Relaxed structures: amorphous Ge20Te52S28

A learned potential made each cell by melting and quenching, and DFT then relaxed it at 0 K.

A cell of the glass, with its volume free (20 Ge, 28 S and 52 Te atoms), relaxed in r2SCAN+rVV10:
100
Lattice="14.7817 0 0 0 14.7817 0 0 0 14.7817" pbc="T T T"
Te 9.737 6.077 0.135
Ge 4.378 11.565 0.21
Te 9.074 0.55 0.363
Te 1.077 5.809 0.387
Te 12.678 8.61 0.525
S 6.458 12.35 0.637
Te 10.009 11.484 0.832
S 2.707 12.877 0.878
Ge 3.74 0.106 0.961
Te 11.476 2.105 0.985
Te 7.385 2.732 1.077
S 4.033 9.54 1.052
Te 5.637 5.361 1.25
Te 1.943 1.908 1.494
Te 12.641 11.156 1.665
Te 13.316 4.281 2.109
Te 14.701 0.051 2.285
S 7.467 8.868 2.262
Ge 9.671 13.579 2.317
Ge 9.619 3.259 2.527
Te 1.13 7.702 2.507
S 5.016 0.151 2.83
Ge 5.391 9.608 2.81
Ge 6.141 13.023 2.764
Ge 6.606 6.953 3.06
Te 11.289 5.259 3.544
Te 11.804 13.981 3.625
Te 1.247 13.049 3.891
S 8.053 13.297 3.862
S 4.788 7.839 4.033
S 5.062 11.467 3.979
Te 1.329 5.455 4.211
S 8.178 6.01 4.35
S 8.774 2.341 4.457
S 5.305 3.804 4.525
Te 10.778 9.71 4.548
Ge 7.435 3.996 5.119
Te 13.777 2.163 5.201
Te 1.189 9.365 5.302
S 2.604 1.572 5.518
Te 12.605 11.427 5.784
Te 11.635 3.402 6.02
Te 8.467 10.171 5.959
Ge 4.581 2.343 6.086
S 6.056 0.678 6.168
Te 2.237 7.068 6.331
Te 0.368 13.581 6.486
Te 1.237 3.329 6.662
Te 11.957 7.466 6.887
S 7.959 4.286 7.282
Te 4.403 9.424 7.273
Te 6.079 7.172 7.404
Te 10.496 14.051 7.461
Te 2.651 12.575 7.678
Ge 12.699 9.825 7.859
S 4.301 3.471 7.989
Te 8.371 8.485 8.131
Te 0.118 6.124 8.329
Ge 5.723 14.685 8.256
Te 7.125 12.499 8.378
Ge 6.375 3.711 8.797
S 3.599 14.454 8.92
Te 11.957 5.659 9.046
S 14.621 9.777 9.038
Te 10.395 1.415 9.114
S 10.951 10.338 9.217
Te 5.206 10.836 9.457
Ge 11.174 12.557 9.53
Te 13.253 2.512 9.564
S 13.348 13.165 9.576
Te 7.013 1.445 9.959
Te 1.894 5.12 10.213
Te 0.799 1.195 10.278
Te 6.295 5.768 10.373
Ge 14.269 11.393 10.551
S 2.832 8.882 10.877
Te 10.718 7.356 11.092
S 1.416 12.257 11.282
Te 8.276 11.117 11.506
S 10.041 3.305 11.834
Ge 1.799 7.117 11.841
Te 10.11 13.156 11.846
S 14.379 7.484 11.947
Ge 12.195 2.594 12.043
Ge 2.395 10.546 12.304
S 12.964 10.86 12.285
Te 6.779 3.972 12.558
Ge 10.849 5.263 12.65
S 4.414 11.416 12.773
Te 3.529 2.826 12.92
S 12.949 4.508 12.968
Te 6.559 8.273 13.041
Te 12.637 0.352 13.095
Te 0.975 1.571 13.064
Te 9.231 9.035 13.229
Ge 14.122 9.239 13.281
Te 4.999 0.571 13.499
S 2.92 6.495 13.672
Ge 7.247 5.992 14.067
S 1.309 9.902 14.138

A cell of the glass, with its volume free (20 Ge, 28 S and 52 Te atoms), relaxed in r2SCAN+rVV10:
100
Lattice="14.7502 0 0 0 14.7502 0 0 0 14.7502" pbc="T T T"
S 6.68 5.743 0.08
Ge 6.622 12.764 0.05
S 10.185 8.179 0.327
Te 4.344 6.114 0.531
Ge 12.389 7.714 0.503
Ge 9.336 11.693 0.729
Te 4.368 8.908 0.767
S 2.585 3.187 0.903
S 8.45 13.733 0.938
S 12.62 5.626 1.22
Ge 2.127 1.054 1.567
Te 4.706 12.263 1.747
S 1.318 6.263 1.795
Ge 0.774 8.448 1.854
S 13.362 9.048 2
S 6.093 1.265 2.188
Ge 7.321 5.919 2.206
Te 0.902 12.739 2.175
Te 10.745 1.369 2.429
S 9.238 4.809 2.391
Ge 9.588 8.64 2.439
Ge 4.215 -0.001 2.466
S 7.44 8.117 2.728
Te 13.203 14.372 2.708
S 9.683 10.838 2.817
S 14.064 3.387 3.054
Ge 0.31 1.371 3.245
S 5.701 5.065 3.487
Ge 0.629 5.105 3.594
S 1.542 9.615 3.572
S 10.968 7.753 3.958
Te 3.74 8.641 4.092
Ge 10.077 5.713 4.248
Ge 6.469 0.566 4.289
Ge 9.64 0.847 4.638
S 2.443 4.356 4.632
S 8.131 13.854 4.609
S 4.417 14.618 4.736
S 11.532 4.139 4.845
S 14.28 6.595 4.866
Te 6.764 10.865 5.182
S 0.992 0.936 5.338
Ge 6.777 4.732 5.419
S 8.552 6.028 5.831
Te 13.804 11.773 5.789
Te 7.588 2.256 5.96
Ge 1.519 2.961 6.111
Ge 13.091 5.184 6.114
Te 11.48 0.449 6.484
Te 6.042 8.172 6.454
Te 1.669 11.679 6.555
Te 9.85 10.599 6.738
Te 3.191 9.011 6.778
S 14.4 3.732 7.224
Te 5.519 5.461 7.53
S 11.634 6.145 7.508
Te 5.46 11.465 7.489
Te 3.591 2.73 7.639
Te 12.422 10.544 7.985
Te 5.681 14.166 8.314
Te 10.54 2.234 8.365
Te 0.065 8.297 8.408
Te 9.165 12.719 8.447
Te 3.038 0.141 8.709
Te 8.831 7.957 8.807
Te 1.902 6.294 9.087
Ge 12.722 7.037 9.271
Te 13.576 13.897 9.317
Te 2.566 11.783 9.654
Te 8.372 5.359 9.989
Te 9.088 0.758 10.211
Te 0.904 2.667 10.206
S 13.15 5.153 10.425
Te 10.946 8.67 10.383
Te 5.622 6.787 10.814
Te 6.064 10.138 10.874
Te 8.45 11.546 10.885
Te 0.099 12.034 10.937
Te 13.419 1.282 11.024
Te 6.409 2.71 11.029
Te 3.061 7.914 11.01
Te 4.311 4.396 11.542
Te 11.658 12.375 11.983
Te 2.461 1.613 12.202
Te 4.074 11.573 12.174
Te 10.639 0.217 12.439
Ge 13.848 5.75 12.46
Te 9.408 5.91 12.528
Te 5.727 14.203 12.818
Te 13.48 8.285 12.94
S 1.247 5.325 12.999
Te 6.99 1.934 13.592
Te 10.215 3.498 13.565
Ge 1.235 3.247 13.855
Ge 12.626 4.394 14.078
S 13.886 2.549 14.319
S 7.643 10.756 14.346
Te 1.876 9.226 14.385
Te 1.312 14.117 14.531
Te 11.8 11.747 14.64

A cell of the glass, with its volume free (20 Ge, 28 S and 52 Te atoms), relaxed in r2SCAN+rVV10:
100
Lattice="14.8202 0 0 0 14.8202 0 0 0 14.8202" pbc="T T T"
Te 12.22 8.84 0.385
S 4.347 6.086 0.579
Te 14.453 7.089 0.582
S 5.441 9.686 0.736
Te 13.764 11.217 0.709
Te 7.181 3.676 0.945
S 7.9 7.39 0.868
Te 1.57 8.944 0.919
Te 2.391 12.424 1.23
S 0.56 1.033 1.293
S 9.013 10.774 1.284
Ge 2.638 0.164 1.609
Ge 7.405 9.359 1.84
Te 7.247 1.127 1.875
Te 10.168 4.754 2.09
Te 10.568 14.091 2.128
S 1.768 4.176 2.399
S 6.608 12.877 2.443
Ge 8.773 12.38 2.859
Ge 0.478 2.435 3.016
Te 5.865 4.676 3.231
Te 11.067 8.609 3.281
Te 12.173 6.125 3.399
S 13.176 2.975 3.51
Te 3.962 0.867 3.712
Te 13.338 12.095 3.718
Te 9.275 1.08 3.804
Te 3.526 7.409 3.851
S 6.803 9.208 3.983
Te 0.184 9.851 4.141
Te 3.192 11.562 4.085
Ge 5.077 13.331 4.103
Ge 1.986 5.397 4.271
S 0.851 1.196 4.884
S 9.359 11.813 4.934
S 0.07 6.223 5.098
Te 7.1 3.437 5.344
Ge 8.433 9.836 5.399
Ge 13.616 1.902 5.456
Te 8.664 5.804 5.744
S 10.11 8.445 5.756
S 2.464 4.073 6.03
S 6.223 13.59 6.023
Te 11.809 0.272 6.176
Te 11.136 4.721 6.459
Te 5.019 6.426 6.587
Te 13.293 12.451 6.685
Ge 0.515 4.873 6.844
Te 3.272 8.498 6.778
Te 14.528 9.748 6.879
Ge 0.724 14.056 6.945
S 7.175 9.906 7.25
Te 2.498 11.843 7.212
S 13.819 3.269 7.274
Ge 4.589 13.472 7.537
S 3.884 0.778 7.753
S 8.989 12.948 8.539
S 10.603 9.759 8.758
Ge 8.61 10.749 8.752
Te 0.732 6.452 8.855
Ge 10.684 4.502 9.03
Te 8.18 5.268 9.117
Te 7.112 1.495 9.289
Te 5.116 6.263 9.368
S 5.514 12.627 9.403
Te 0.295 14.752 9.524
Ge 2.659 0.999 9.632
S 2.552 3.264 9.551
Te 3.888 8.746 9.642
Ge 7.387 13.827 9.858
Te 11.263 2.142 9.995
Te 2.498 11.693 10.177
Te 14.627 11.221 10.508
Te 11.82 6.318 10.56
Te 14.158 4.956 10.727
Te 11.231 10.72 10.945
Te 7.319 10.214 11.021
Ge 8.887 2.177 11.086
S 3.995 0.414 11.342
Te 0.171 8.723 11.724
Ge 2.696 3.605 11.751
Te 8.212 4.572 11.814
S 2.294 5.741 12.316
Te 9.503 9.098 12.328
Te 7.843 13.111 12.34
S 4.819 3.54 12.494
S 5.807 7.216 12.608
S 1.208 2.266 12.73
Te 12.38 14.616 12.72
Ge 2.599 0.527 13.098
Te 2.462 9.265 13.077
Ge 4.339 5.598 13.196
Te 8.328 0.94 13.314
Te 1.174 13.278 13.53
Te 11.532 12.292 13.926
Te 11.268 1.827 14.209
Te 13.356 3.861 14.304
Te 11.089 5.422 14.377
S 3.962 0.984 14.806
Ge 5.859 7.63 14.811

A cell of the glass, with its volume free (20 Ge, 28 S and 52 Te atoms), relaxed in r2SCAN+rVV10:
100
Lattice="14.9056 0 0 0 14.9056 0 0 0 14.9056" pbc="T T T"
Te 6.192 0.564 0.012
S 10.396 7.817 0.088
Te 12.589 14.536 0.225
S 10.008 11.34 0.436
Te 8.283 2.312 0.553
S 13.395 9.644 0.608
Ge 3.287 5.103 0.924
S 14.618 4.454 1.012
Te 5.86 5.361 1.093
Te 1.362 10.64 1.052
Ge 12.417 4.565 1.382
Te 3.961 11.572 1.516
Ge 5.792 7.902 1.741
Ge 1.941 8.214 1.754
Te 6.997 13.762 2.242
S 3.411 0.647 2.345
S 12.018 2.818 2.751
S 11.932 6.196 2.85
S 7.711 8.485 2.784
Ge 0.5 5.319 2.928
S 2.634 4.723 3.045
S 0.222 7.539 2.991
Ge 8.188 2.346 3.183
Te 12.424 12.289 3.338
S 8.729 4.553 3.38
Te 3.917 8.637 3.375
Ge 5.273 0.301 3.547
S 1.354 12.785 3.626
S 6.152 2.285 4.118
Ge 2.363 14.714 4.148
Ge 12.408 4.489 4.223
Te 9.965 0.792 4.36
S 0.858 1.247 4.835
S 14.541 4.558 4.853
Ge 7.494 8.071 4.978
Ge 14.465 12.602 4.993
S 5.944 6.459 5.215
Te 10.558 11.482 5.152
Te 8.398 13.585 5.177
S 4.248 14.356 5.373
Ge 9.293 5.088 5.46
S 9.476 7.32 5.689
Te 12.454 9.044 5.908
S 11.317 4.36 6.128
Te 0.051 10.268 6.189
Te 6.914 10.296 6.198
Te 14.597 14.733 6.518
Te 3.586 8.514 6.941
S 8.149 4.174 7.131
Te 1.323 7.047 7.128
S 4.381 4.342 7.205
Ge 6.305 5.431 7.167
Te 3 11.343 7.296
Te 6.637 1.311 7.939
Te 10.628 0.875 8.026
Te 11.742 9.063 8.599
Te 2.426 1.49 8.654
Te 13.325 2.246 8.673
Ge 4.635 2.742 8.783
Te 8.111 9.647 8.85
Te 12.902 13.232 8.752
S 6.626 6.674 9.008
Te 10.412 11.478 9.003
Te 5.31 13.231 9.009
Te 0.742 3.934 9.091
Ge 4.66 7.756 9.333
Te 13.583 6.042 9.542
Te 2.125 12.46 9.696
Te 11.509 4.253 9.868
Te 1.143 8.316 10.112
Ge 6.25 11.045 10.11
Te 14.541 11.418 10.125
Ge 7.593 1.054 10.346
Te 9.866 14.708 10.427
Te 3.034 6.318 10.679
S 4.756 9.504 10.731
Te 13.889 0.51 11
Te 4.977 3.457 11.302
Te 7.734 3.428 11.379
Te 10.027 6.286 11.378
Te 5.755 14.44 11.502
Te 8.716 9.254 11.928
Te 7.379 11.812 12.312
S 12.151 9.948 12.428
Te 1.641 3.84 12.536
Te 1.395 9.592 12.675
Te 14.124 2.58 12.89
Te 7.025 7.352 13.095
S 13.65 6.723 13.258
Te 14.377 13.354 13.293
Ge 13.941 8.945 13.43
Ge 11.437 6.476 13.522
Te 3.725 12.999 14.008
Te 10.435 13.324 14.01
Te 1.687 14.839 14.1
S 3.015 3.297 14.506
S 11.184 4.432 14.458
Te 5.631 9.343 14.512
Ge 11.374 9.771 14.531
S 2.309 6.884 14.89

A cell of the glass, with its volume free (20 Ge, 28 S and 52 Te atoms), relaxed in r2SCAN+rVV10:
100
Lattice="14.7754 0 0 0 14.7754 0 0 0 14.7754" pbc="T T T"
Te 13.158 10.562 0.177
S 12.757 14.358 0.251
Te 9.463 8.474 0.409
Te 3.945 12.58 0.416
Te 2.002 8.392 0.481
Te 7.965 4.381 0.612
Te 12.839 6.043 0.639
Ge 14.433 0.7 1.069
S 1.291 14.016 1.652
Ge 6.253 5.948 1.787
Te 7.199 12.218 1.798
Te 7.632 1.925 1.945
Te 14.375 8.671 1.861
Te 9.757 11.226 1.965
Te 10.278 1.452 2.09
Te 10.679 6.687 2.27
Te 0.915 5.34 2.505
S 4.824 4.593 2.801
S 13.675 1.805 2.895
Te 12.861 12.54 3.275
Te 7.514 7.695 3.353
S 2.62 2.117 3.456
Ge 0.597 13.011 3.515
S 3.492 7.981 3.633
S 2.049 11.271 3.63
Ge 0.602 3.035 3.676
Ge 3.137 5.767 3.767
Te 10.975 3.269 4.215
S 4.269 14.065 4.38
S 8.763 4.03 4.674
S 8.112 0.155 4.849
Te 12.008 9.177 4.929
Ge 2.618 0.601 5.094
Te 5.704 10.698 5.131
Ge 3.539 12.08 5.097
S 0.716 14.273 5.358
Ge 7.837 2.248 5.631
S 5.658 2.754 5.598
Ge 4.555 8.398 5.58
S 11.816 0.285 5.814
S 14.71 3.042 5.799
S 14.308 6.601 5.842
Te 6.593 6.802 5.795
Ge 12.078 12.863 5.785
S 3.068 5.145 5.928
Te 10.061 11.199 5.992
Te 14.371 10.056 6.165
Ge 0.903 4.947 6.476
Te 10.58 7.501 7.008
Ge 7.903 14.517 7.053
S 2.777 1.415 7.173
S 2.674 12.092 7.17
S 3.075 8.442 7.265
Ge 4.976 1.609 7.381
S 5.733 14.298 7.63
S 8.529 1.818 7.724
Ge 12.939 6.633 7.676
Te 13.59 12.102 7.792
S 9.002 12.792 7.802
S 12.38 4.495 8.133
Te 11.665 1.01 8.166
Ge 3.677 10.384 8.262
S 1.214 4.902 8.692
Te 6.272 10.282 8.697
Te 9.025 5.823 9.012
Te 14.253 1.192 9.135
S 5.32 3.008 9.091
Ge 14.13 3.778 9.311
Te 14.36 7.955 9.497
Te 1.706 13.175 10.116
Te 4.802 6.716 10.4
Te 12.933 10.162 10.39
Te 2.399 10.511 10.521
Te 8.733 13.866 10.649
Te 10.274 2.519 10.785
Ge 4.812 1.943 10.987
Te 10.582 6.803 11.028
Te 5.668 14.214 11.131
S 2.568 1.851 11.156
Te 5.827 9.199 11.183
S 13.956 4.454 11.444
Te 11.498 13.404 11.387
Ge 11.723 4.411 11.752
Ge 4.687 5.529 12.728
Te 9.033 10.402 12.702
Te 0.834 13.462 12.676
Te 11.763 1.062 12.886
Te 6.058 3.25 12.908
Te 12.922 8.715 12.88
Te 8.556 6.767 12.988
Te 1.187 6.943 13.041
Te 7.596 14.753 13.058
Ge 2.283 0.828 13.161
S 2.591 4.974 13.265
Te 10.392 12.332 14.061
Te 6.213 11.296 14.154
Te 11.352 3.878 14.276
Te 0.707 2.499 14.368
Te 5.437 7.354 14.473
Te 4.421 0.47 14.746

A cell of the glass, with its volume free (20 Ge, 28 S and 52 Te atoms), relaxed in r2SCAN+rVV10:
100
Lattice="14.7337 0 0 0 14.7337 0 0 0 14.7337" pbc="T T T"
Ge 10.662 8.61 0.009
Te 7.649 3.365 0.55
Te 4.31 0.876 0.567
Te 2.25 6.092 0.589
Ge 2.098 14.257 0.558
Te 4.54 10.083 0.682
Ge 13.302 14.263 0.73
Te 4.974 5.152 0.969
S 0.361 0.834 1.07
Te 6.77 8.709 1.518
Te 11.337 0.923 1.638
S 13.484 12.295 1.783
Te 11.241 5.458 1.872
Te 2.044 8.436 1.93
S 2.446 12.694 2.154
Te 11.333 9.464 2.419
Te 8.392 11.104 2.426
Te 6.173 12.803 2.649
Te 9.47 3.443 2.966
Ge 0.458 12.611 3.16
Te 2.613 2.518 3.382
Te 4.961 4.006 3.542
Te 10.364 13.63 3.509
Te 13.998 4.374 3.678
Te 9.724 7.52 3.839
Te 3.002 7.378 4.278
Te 8.293 0.52 4.36
Te 14.038 7.002 4.396
S 0.407 10.836 4.525
Te 7.881 5.153 4.573
S 0.307 14.234 4.684
Te 4.233 10.035 4.821
Te 4.067 0.205 4.864
Te 5.751 12.583 5.432
Te 1.071 3.361 5.564
Ge 11.707 6.961 5.554
Te 12.131 1.51 5.792
Ge 0.354 12.462 6.079
Te 6.144 7.269 6.235
S 11.187 5.056 6.531
Te 9.471 1.785 6.669
Te 6.386 3.034 6.721
Ge 2.876 10.346 7.034
Te 7.784 10.254 7.029
S 13.129 12.377 7.114
Ge 13.211 4.023 7.196
Te 3.996 5.819 7.223
Te 11.767 9.013 7.177
Te 4.156 1.375 7.317
S 1.246 8.827 7.289
S 2.127 12.422 7.443
Te 9.502 12.3 7.475
Ge 12.986 14.576 7.582
Te 8.334 6.485 7.801
S 0.318 0.534 8.208
S 14.27 6.251 8.232
Te 7.647 14.322 8.357
Ge 2.842 7.81 8.523
S 4.13 9.631 8.79
S 12.46 3.21 9.231
Ge 6.929 4.395 9.207
Ge 12.761 7.719 9.157
S 1.692 3.665 9.298
Te 5.658 12.731 9.447
Te 7.955 8.745 9.475
S 12.014 14.576 9.602
S 8.809 3.155 9.75
Ge 0.694 5.535 10.035
S 11.165 6.586 10.216
Ge 14.19 14.695 10.195
S 14.081 9.012 10.394
S 2.22 7.073 10.546
Ge 7.422 1.449 10.582
S 0.153 12.601 10.573
Ge 12.248 4.701 10.831
S 3.523 1.081 11.057
Ge 1.754 2.446 11.187
Te 11.026 10.925 11.434
Te 7.064 11.442 11.453
S 14.587 1.448 11.803
Te 9.299 0.04 11.924
S 14.208 5.272 11.852
Te 7.81 7.133 12.156
Ge 12.995 9.553 12.281
Te 6.413 3.318 12.588
Te 10.792 3.432 12.571
Te 5.158 6.675 12.649
Ge 14.725 12.549 12.782
Te 3.997 9.164 12.864
Ge 4.134 2.15 12.975
S 2.366 3.564 13.023
S 2.029 13.322 13.292
S 12.892 13.715 13.339
S 14.67 10.459 13.497
Te 5.922 12.83 13.528
S 12.449 7.836 13.593
Te 9.831 10.968 13.927
Te 8.053 14.554 14.29
Te 9.154 6.409 14.607
Te 12.492 3.585 14.705
